Relaxed structures from a DFT study of one HF molecule on free-standing monolayer 1H-WSe2 with two Se vacancies, one in each face and as close as they can be

They can include metastable forms, forms that only their symmetry keeps from distorting, and reference structures, such as a clean host or a free molecule. Many lattices were held, and may come from another functional. Learned potentials proposed many of the starting structures, and made any amorphous part.

A sheet (1 F, 1 H, 52 Se and 27 W atoms), relaxed in r2SCAN+rVV10:
81
Lattice="14.869 8.5846 0 -14.869 8.5846 0 0 0 17" pbc="T T F"
Se -1.602 2.736 5.499
Se 1.59 2.735 5.499
Se -4.947 2.859 5.493
Se 4.936 2.859 5.493
Se -9.951 5.749 5.496
Se -6.62 5.732 5.497
Se -3.296 5.693 5.495
Se -0.006 5.692 5.495
Se 3.285 5.694 5.495
Se 6.609 5.732 5.496
Se 9.939 5.749 5.495
Se -11.713 8.609 5.5
Se -8.304 8.597 5.496
Se -4.962 8.59 5.5
Se -1.656 8.585 5.497
Se 1.646 8.585 5.497
Se 4.95 8.591 5.5
Se 8.292 8.597 5.495
Se 11.701 8.61 5.499
Se -6.609 11.456 5.497
Se -3.285 11.482 5.495
Se -0.005 11.47 5.494
Se 3.274 11.483 5.497
Se 6.597 11.456 5.497
Se -1.571 14.43 5.5
Se 1.56 14.43 5.501
W -1.403 0.814 7.146
W 1.391 0.814 7.146
W -0.006 15.565 7.146
W -6.61 3.819 7.154
W -3.281 3.77 7.152
W -0.006 3.758 7.151
W 3.27 3.77 7.152
W 6.598 3.819 7.153
W -11.625 6.716 7.152
W -8.287 6.69 7.154
W -4.952 6.67 7.154
W -1.652 6.662 7.154
W 1.641 6.662 7.154
W 4.942 6.67 7.154
W 8.276 6.689 7.153
W 11.613 6.716 7.151
W -9.977 9.546 7.153
W -6.629 9.543 7.154
W 6.618 9.544 7.154
W 9.965 9.546 7.152
W -3.303 9.559 7.154
W -0.005 9.55 7.154
W 3.292 9.559 7.155
W -4.946 12.422 7.153
W 4.935 12.422 7.155
W -1.627 12.457 7.152
W 1.616 12.457 7.154
Se -1.6 2.729 8.801
Se 1.588 2.729 8.801
Se -4.946 2.858 8.812
Se 4.934 2.859 8.812
Se -6.62 5.732 8.811
Se -3.295 5.691 8.812
Se -0.006 5.689 8.81
Se 3.284 5.691 8.811
Se 6.609 5.731 8.811
Se 9.942 5.75 8.81
Se -9.953 5.75 8.811
Se -11.72 8.612 8.801
Se -8.305 8.598 8.812
Se -4.962 8.59 8.809
Se -1.657 8.584 8.811
Se 1.646 8.584 8.811
Se 4.951 8.59 8.809
Se 8.294 8.597 8.811
Se 11.707 8.611 8.8
Se -6.609 11.456 8.81
Se -3.285 11.483 8.811
Se -0.006 11.471 8.813
Se 3.273 11.484 8.813
Se 6.598 11.456 8.811
Se -1.568 14.434 8.799
Se 1.555 14.436 8.801
F -0.088 0.059 10.718
H -0.028 16.739 11.507

A sheet (1 F, 1 H, 52 Se and 27 W atoms), relaxed in r2SCAN+rVV10:
81
Lattice="14.869 8.5846 0 -14.869 8.5846 0 0 0 17" pbc="T T F"
Se -4.912 2.838 6.831
Se -9.933 5.741 6.834
Se -6.596 5.712 6.827
Se -3.268 5.675 6.822
Se 0.023 5.667 6.834
Se 3.314 5.687 6.84
Se 6.624 5.713 6.835
Se 11.643 8.537 6.8
Se -11.626 8.62 6.849
Se -8.27 8.581 6.84
Se -4.938 8.567 6.83
Se -1.63 8.566 6.824
Se 1.666 8.571 6.827
Se 4.968 8.579 6.83
Se 8.297 8.576 6.832
Se -9.901 11.433 6.849
Se -6.592 11.434 6.835
Se 6.621 11.445 6.824
Se -3.275 11.452 6.832
Se 0.019 11.467 6.832
Se 3.297 11.472 6.822
Se -4.939 14.298 6.838
Se -1.637 14.371 6.8
Se -1.586 2.692 6.882
Se 1.669 2.76 6.85
Se 1.555 14.422 6.883
H -14.606 8.718 7.566
W 0.059 3.748 8.502
W -3.257 3.77 8.496
W 3.312 3.78 8.515
W -4.926 6.647 8.483
W -1.63 6.645 8.484
W -11.575 6.733 8.502
W -8.257 6.668 8.491
W 1.664 6.655 8.492
W 4.967 6.665 8.492
W 8.28 6.669 8.495
W 13.306 9.283 8.487
W -9.923 9.533 8.515
W -6.596 9.524 8.492
W -3.279 9.529 8.485
W 0.015 9.537 8.484
W 6.63 9.535 8.484
W 9.973 9.511 8.489
W 3.311 9.55 8.483
W -8.241 12.391 8.503
W -4.936 12.39 8.495
W -1.629 12.437 8.49
W 1.654 12.435 8.496
W 4.957 12.406 8.484
W 8.283 12.384 8.483
W -3.28 15.256 8.507
W -0.161 15.442 8.486
W -13.248 9.499 8.561
F -14.841 8.583 9.825
Se -1.595 2.725 10.121
Se -4.921 2.842 10.142
Se -6.591 5.708 10.144
Se -3.27 5.684 10.149
Se -4.931 8.562 10.143
Se -1.629 8.566 10.142
Se 1.666 8.578 10.144
Se 4.968 8.588 10.142
Se 8.291 8.586 10.146
Se -3.271 11.442 10.146
Se 6.621 11.445 10.141
Se 0.018 11.457 10.143
Se 3.304 11.466 10.149
Se 4.944 14.312 10.15
Se 1.578 14.398 10.12
Se 1.663 2.826 10.2
Se 0.015 5.681 10.15
Se 3.316 5.71 10.157
Se 6.623 5.721 10.158
Se -11.572 8.582 10.2
Se -8.249 8.571 10.157
Se 11.626 8.575 10.179
Se -9.891 11.439 10.173
Se -6.586 11.429 10.159
Se -4.944 14.295 10.164
Se -1.613 14.338 10.178

A sheet (1 F, 1 H, 52 Se and 27 W atoms), relaxed in r2SCAN+rVV10:
81
Lattice="14.869 8.5846 0 -14.869 8.5846 0 0 0 17" pbc="T T F"
Se -1.583 2.733 6.002
Se 1.608 2.733 6.003
Se -4.928 2.857 5.992
Se -9.935 5.747 5.996
Se -6.602 5.73 5.995
Se -3.278 5.691 5.994
Se 0.013 5.687 5.997
Se 3.303 5.691 5.995
Se 6.627 5.729 5.996
Se -11.696 8.606 6.002
Se -8.286 8.596 5.994
Se -4.943 8.589 5.998
Se -1.638 8.582 5.995
Se 1.665 8.582 5.995
Se 4.97 8.589 5.998
Se 8.311 8.595 5.994
Se 11.72 8.606 6.002
Se -9.917 11.441 5.994
Se -6.591 11.455 5.996
Se -3.267 11.48 5.994
Se 0.013 11.469 5.992
Se 3.293 11.48 5.994
Se 6.616 11.455 5.995
Se -4.91 14.331 5.996
Se -1.554 14.426 6.002
Se 1.577 14.428 6.002
W -1.392 0.815 7.654
W -6.591 3.817 7.652
W -3.262 3.769 7.652
W 0.012 3.754 7.655
W 3.287 3.769 7.654
W -11.609 6.713 7.654
W -8.269 6.688 7.652
W -4.935 6.668 7.652
W -1.634 6.66 7.653
W 1.66 6.66 7.653
W 4.961 6.668 7.653
W 8.294 6.687 7.653
W -13.453 9.4 7.655
W -9.959 9.542 7.653
W -6.611 9.542 7.652
W 0.013 9.548 7.652
W 6.637 9.542 7.652
W 9.984 9.543 7.652
W -3.284 9.556 7.652
W 3.31 9.556 7.652
W -8.253 12.402 7.653
W -4.928 12.419 7.653
W 4.953 12.419 7.652
W -1.61 12.455 7.652
W 1.635 12.455 7.652
W -3.236 15.298 7.654
W 0.011 15.551 7.655
Se -1.587 2.735 9.305
Se 1.611 2.735 9.306
Se -4.928 2.857 9.311
Se -9.934 5.747 9.31
Se -6.602 5.73 9.309
Se -3.278 5.691 9.31
Se 0.013 5.688 9.311
Se 3.304 5.691 9.312
Se 6.627 5.73 9.311
Se -11.693 8.607 9.305
Se -8.286 8.596 9.311
Se -4.943 8.589 9.307
Se -1.638 8.582 9.31
Se 1.664 8.582 9.31
Se 4.97 8.589 9.307
Se 8.311 8.596 9.311
Se 11.717 8.608 9.305
Se -9.917 11.44 9.313
Se -6.591 11.454 9.31
Se -3.267 11.48 9.311
Se 0.013 11.469 9.312
Se 3.292 11.48 9.31
Se 6.616 11.455 9.309
Se -4.91 14.331 9.311
Se -1.554 14.422 9.305
Se 1.578 14.423 9.304
H -14.86 8.586 10.058
F -0.005 0.011 11.008
